Relaxed crystal structures

(CH7N4)(C3H2O5N5) (P-1), relaxed in r2SCAN+rVV10:
{"group": "P-1", "cell": {"a": 3.468, "b": 10.978, "c": 13.182, "alpha": 107.79, "beta": 94.51, "gamma": 98.25}, "sites": [["C", "2i", 0.0701, 0.1486, 0.3494], ["C", "2i", 0.1429, 0.2469, 0.4544], ["C", "2i", 0.3396, 0.3459, 0.6288], ["C", "2i", 0.4053, 0.7451, 0.0107], ["H", "2i", 0.1749, 0.4575, 0.1714], ["H", "2i", 0.1711, 0.6035, 0.0672], ["H", "2i", 0.2294, 0.4863, 0.8339], ["H", "2i", 0.2138, 0.524, 0.6076], ["H", "2i", 0.2573, 0.0848, 0.8925], ["H", "2i", 0.2967, 0.1089, 0.03], ["H", "2i", 0.3919, 0.7091, 0.8491], ["H", "2i", 0.3267, 0.1432, 0.5593], ["H", "2i", 0.4311, 0.7426, 0.1652], ["O", "2i", 0.0811, 0.1007, 0.1677], ["O", "2i", 0.1165, 0.0724, 0.7392], ["O", "2i", 0.2862, 0.9854, 0.5812], ["O", "2i", 0.4027, 0.2858, 0.2753], ["O", "2i", 0.471, 0.3708, 0.7241], ["N", "2i", 0.0704, 0.5496, 0.8791], ["N", "2i", 0.0938, 0.3669, 0.4715], ["N", "2i", 0.1203, 0.976, 0.6605], ["N", "2i", 0.1896, 0.1775, 0.2605], ["N", "2i", 0.2154, 0.4271, 0.578], ["N", "2i", 0.2811, 0.6766, 0.9076], ["N", "2i", 0.2895, 0.2291, 0.5476], ["N", "2i", 0.3135, 0.6967, 0.0878], ["N", "2i", 0.3914, 0.1353, 0.9679]]}

AgC6N5H4 (P-1), relaxed in r2SCAN+rVV10:
{"group": "P-1", "cell": {"a": 6.23, "b": 7.463, "c": 7.937, "alpha": 77.89, "beta": 77.11, "gamma": 67.68}, "sites": [["Ag", "2i", 0.2204, 0.1534, 0.4001], ["C", "2i", 0.008, 0.2815, 0.9505], ["C", "2i", 0.1168, 0.5667, 0.1659], ["C", "2i", 0.12, 0.8022, 0.8978], ["C", "2i", 0.2237, 0.4579, 0.6633], ["C", "2i", 0.2516, 0.2236, 0.9207], ["C", "2i", 0.3616, 0.3111, 0.7734], ["N", "2i", 0.0123, 0.478, 0.3046], ["N", "2i", 0.0296, 0.9153, 0.7568], ["N", "2i", 0.2118, 0.9505, 0.6499], ["N", "2i", 0.3501, 0.7689, 0.8798], ["N", "2i", 0.4024, 0.8628, 0.724], ["H", "2i", 0.3074, 0.5098, 0.1412], ["H", "2i", 0.301, 0.5317, 0.547], ["H", "2i", 0.3521, 0.1131, 1.013], ["H", "2i", 0.4483, 0.7342, 0.2543]]}

Ag(C4H6N2S)(NO3) (P-1), relaxed in r2SCAN+rVV10:
{"group": "P-1", "cell": {"a": 6.699, "b": 7.77, "c": 8.573, "alpha": 99.92, "beta": 97.25, "gamma": 118.45}, "sites": [["Ag", "2i", 0.0277, 0.019, 0.3134], ["C", "2i", 0.2374, 0.6906, 0.7883], ["C", "2i", 0.2421, 0.7303, 0.626], ["C", "2i", 0.2851, 0.7606, 0.355], ["C", "2i", 0.3314, 0.7564, 0.1913], ["O", "2i", 0.1842, 0.3131, 0.9427], ["O", "2i", 0.2284, 0.0628, 0.9785], ["O", "2i", 0.2738, 0.2917, 0.1888], ["N", "2i", 0.1514, 0.8304, 0.5698], ["N", "2i", 0.1773, 0.8489, 0.4165], ["N", "2i", 0.2295, 0.2234, 0.0364], ["H", "2i", 0.0866, 0.6884, 0.8257], ["H", "2i", 0.2318, 0.5483, 0.7883], ["H", "2i", 0.2309, 0.6015, 0.1117], ["H", "2i", 0.2836, 0.8538, 0.1389], ["H", "2i", 0.3959, 0.8123, 0.8773], ["H", "2i", 0.5156, 0.808, 0.1966], ["S", "2i", 0.366, 0.6495, 0.4881]]}

Ag(C4H6N2S)(NO3) (P21/c), relaxed in r2SCAN+rVV10:
{"group": "P2_1/c", "cell": {"a": 9.025, "b": 7.259, "c": 13.91, "beta": 122.65}, "sites": [["Ag", "4e", -0.0084, 0.1029, 0.2083], ["S", "4e", 0.1812, 0.3741, 0.2649], ["C", "4e", 0.345, 0.3096, 0.4008], ["C", "4e", 0.522, 0.2792, 0.5893], ["C", "4e", 0.5993, 0.1918, 0.5413], ["C", "4e", 0.524, 0.1486, 0.3405], ["N", "4e", 0.366, 0.3509, 0.5018], ["N", "4e", 0.4887, 0.2116, 0.425], ["N", "4e", 0.9052, 0.3206, 0.4313], ["O", "4e", 0.0336, 0.2179, 0.471], ["O", "4e", 0.8233, 0.3731, 0.3288], ["O", "4e", 0.8496, 0.3759, 0.4937], ["H", "4e", 0.2782, 0.4266, 0.5112], ["H", "4e", 0.5687, 0.2982, 0.6777], ["H", "4e", 0.7223, 0.1186, 0.579], ["H", "4e", 0.4088, 0.0773, 0.2718], ["H", "4e", 0.5559, 0.2681, 0.3075], ["H", "4e", 0.6369, 0.0563, 0.3817]]}

Ag(C4H6N2S)(NO3) (P21), relaxed in r2SCAN+rVV10:
{"group": "P2_1", "cell": {"a": 9.778, "b": 6.964, "c": 7.184, "beta": 128.22}, "sites": [["Ag", "2a", -0.0334, 0.0036, 0.1253], ["S", "2a", 0.1289, 0.1706, 1.0058], ["C", "2a", 0.3249, 0.1949, 0.28], ["C", "2a", 0.5332, 0.2217, 0.6705], ["C", "2a", 0.612, 0.2034, 0.5686], ["C", "2a", 0.5065, 0.1645, 0.1496], ["N", "2a", 0.3566, 0.2166, 0.49], ["N", "2a", 0.482, 0.1861, 0.3277], ["N", "2a", 0.929, 0.3514, 0.3839], ["O", "2a", 0.0892, 0.3735, 0.5013], ["O", "2a", 0.843, 0.2543, 0.1963], ["O", "2a", 0.8487, 0.428, 0.4497], ["H", "2a", 0.2588, 0.2361, 0.5028], ["H", "2a", 0.5899, 0.2406, 0.8541], ["H", "2a", 0.7475, 0.2026, 0.6438], ["H", "2a", 0.3997, 0.0785, 1.0042], ["H", "2a", 0.5057, 0.3056, 0.0831], ["H", "2a", 0.6323, 0.0979, 0.2297]]}

CuC3N3H4Cl (P-1), relaxed in r2SCAN+rVV10:
{"group": "P-1", "cell": {"a": 6.503, "b": 6.576, "c": 6.653, "alpha": 81.19, "beta": 66.52, "gamma": 87.49}, "sites": [["Cu", "2i", 0.0062, 0.2683, 0.4738], ["C", "2i", 0.2579, 0.8032, 0.7881], ["C", "2i", 0.3009, 0.1343, 0.7116], ["C", "2i", 0.456, 0.0472, 0.1063], ["N", "2i", 0.1222, 0.8714, 0.6906], ["N", "2i", 0.1487, 0.0843, 0.6436], ["N", "2i", 0.3739, 0.9626, 0.8023], ["H", "2i", 0.28, 0.6453, 0.8477], ["H", "2i", 0.3065, 0.9628, 0.2288], ["H", "2i", 0.3665, 0.2874, 0.6928], ["H", "2i", 0.4163, 0.2088, 0.077], ["Cl", "2i", 0.2804, 0.533, 0.2952]]}
